Relaxed surfaces of Sr2Mg2Zn15 (R-3m)

Miller indices refer to the conventional cell with roughly a = 9.2 Å, c = 13.3 Å. A slab's termination, or an adsorbate's site, needn't be the most stable one. Unless it was free, the lattice is the bulk crystal's, which may come from another functional.

A (0001) slab (4 Mg, 4 Sr and 30 Zn atoms), relaxed in RPBE with the first 18 atoms held:
38
Lattice="9.4352 0 0 -4.7176 8.1711 0 0 0 23.3613" pbc="T T F"
Sr 4.718 2.724 10.743
Zn -1.365 3.084 10.89
Zn 1.365 3.084 10.89
Zn -2.73 5.447 10.89
Zn 2.73 5.447 10.89
Zn -1.365 7.811 10.89
Zn 1.365 7.811 10.89
Sr 0 0 11.037
Mg 0 5.447 12.324
Zn 2.321 1.34 13.013
Zn 7.114 1.34 13.013
Zn 4.718 5.491 13.013
Zn 4.718 0 13.202
Zn -2.359 4.086 13.202
Zn 2.359 4.086 13.202
Zn 0 2.68 13.391
Zn -2.396 6.831 13.391
Zn 2.396 6.831 13.391
Mg 0 0 7.587
Zn 4.718 0.119 8.499
Zn 0 2.664 8.506
Zn 2.462 4.026 8.499
Zn 6.974 4.026 8.499
Zn -2.411 6.839 8.506
Zn 2.411 6.839 8.506
Zn 2.332 1.346 8.724
Zn 7.103 1.346 8.724
Zn 4.718 5.478 8.724
Mg 0 5.447 9.031
Mg 4.718 2.724 14.408
Sr 0 0 15.52
Zn 3.343 0.373 15.501
Zn 6.093 0.373 15.501
Zn 1.995 2.708 15.501
Zn 7.441 2.708 15.501
Zn 3.37 5.09 15.501
Zn 6.066 5.09 15.501
Sr 0 5.447 15.798

A (0001) slab (4 Mg, 4 Sr and 30 Zn atoms), relaxed in RPBE with the first 19 atoms held:
38
Lattice="9.4352 0 0 -4.7176 8.1711 0 0 0 23.3613" pbc="T T F"
Mg 0 0 6.337
Zn 4.718 0.119 7.249
Zn 2.462 4.026 7.249
Zn 6.974 4.026 7.249
Zn 0 2.664 7.256
Zn -2.411 6.839 7.256
Zn 2.411 6.839 7.256
Zn 2.332 1.346 7.474
Zn 7.103 1.346 7.474
Zn 4.718 5.478 7.474
Mg 0 5.447 7.781
Sr 4.718 2.724 9.493
Zn -1.365 3.084 9.64
Zn 1.365 3.084 9.64
Zn -2.73 5.447 9.64
Zn 2.73 5.447 9.64
Zn -1.365 7.811 9.64
Zn 1.365 7.811 9.64
Sr 0 0 9.787
Mg 0 5.447 10.941
Zn 2.323 1.341 11.694
Zn 7.113 1.341 11.694
Zn 4.718 5.489 11.694
Zn 4.718 0.026 11.881
Zn 2.381 4.073 11.881
Zn 7.054 4.073 11.881
Zn 0 2.684 12.216
Zn -2.393 6.829 12.216
Zn 2.393 6.829 12.216
Mg 4.718 2.724 13.145
Zn 3.345 0.377 14.199
Zn 6.09 0.377 14.199
Zn 1.999 2.709 14.199
Zn 7.436 2.709 14.199
Zn 3.371 5.086 14.199
Zn 6.064 5.086 14.199
Sr 0 0 14.283
Sr 0 5.447 14.48

A (0001) slab (4 Mg, 4 Sr and 30 Zn atoms), relaxed in RPBE with the first 19 atoms held:
38
Lattice="9.4352 0 0 -4.7176 8.1711 0 0 0 23.3613" pbc="T T F"
Sr 0 5.447 6.314
Sr 0 0 6.591
Zn 3.343 0.373 6.61
Zn 6.093 0.373 6.61
Zn 1.995 2.708 6.61
Zn 7.441 2.708 6.61
Zn 3.37 5.09 6.61
Zn 6.066 5.09 6.61
Mg 4.718 2.724 7.703
Zn 0 2.68 8.72
Zn -2.396 6.831 8.72
Zn 2.396 6.831 8.72
Zn 4.718 0 8.909
Zn -2.359 4.086 8.909
Zn 2.359 4.086 8.909
Zn 2.321 1.34 9.098
Zn 7.114 1.34 9.098
Zn 4.718 5.491 9.098
Mg 0 5.447 9.787
Sr 0 0 11.034
Zn -1.343 3.085 11.177
Zn 1.343 3.085 11.177
Zn -2.717 5.466 11.177
Zn 2.717 5.466 11.177
Zn -1.374 7.792 11.177
Zn 1.374 7.792 11.177
Sr 4.718 2.724 11.332
Mg 0 5.447 13.068
Zn 2.332 1.347 13.35
Zn 7.103 1.347 13.35
Zn 4.718 5.478 13.35
Zn 4.718 0.121 13.559
Zn 0 2.659 13.567
Zn 2.463 4.025 13.559
Zn 6.972 4.025 13.559
Zn -2.415 6.842 13.567
Zn 2.415 6.842 13.567
Mg 0 0 14.489

A (0001) slab with N added as an adsorbate (4 Mg, 1 N, 4 Sr and 30 Zn atoms), relaxed in RPBE with the first 19 atoms held:
39
Lattice="9.4352 0 0 -4.7176 8.1711 0 0 0 23.3613" pbc="T T F"
Mg 0 0 6.337
Zn 4.718 0.119 7.249
Zn 2.462 4.026 7.249
Zn 6.974 4.026 7.249
Zn 0 2.664 7.256
Zn -2.411 6.839 7.256
Zn 2.411 6.839 7.256
Zn 2.332 1.346 7.474
Zn 7.103 1.346 7.474
Zn 4.718 5.478 7.474
Mg 0 5.447 7.781
Sr 4.718 2.724 9.493
Zn -1.365 3.084 9.64
Zn 1.365 3.084 9.64
Zn -2.73 5.447 9.64
Zn 2.73 5.447 9.64
Zn -1.365 7.811 9.64
Zn 1.365 7.811 9.64
Sr 0 0 9.787
Mg 0 5.472 10.925
Zn 2.341 1.337 11.697
Zn 7.094 1.337 11.697
Zn 4.718 5.456 11.663
Zn 4.718 0.035 11.887
Zn 2.403 4.1 11.909
Zn 7.032 4.1 11.909
Zn 0 2.714 12.177
Zn -2.392 6.839 12.286
Zn 2.392 6.839 12.286
Mg 4.718 2.732 13.234
Zn 3.37 0.37 14.21
Zn 6.066 0.37 14.21
Zn 3.404 5.135 14.209
Zn 6.031 5.135 14.209
Sr 0 0.144 14.33
N 0 2.727 14.277
Zn 2.026 2.7 14.285
Zn 7.41 2.7 14.285
Sr 0 5.288 14.496
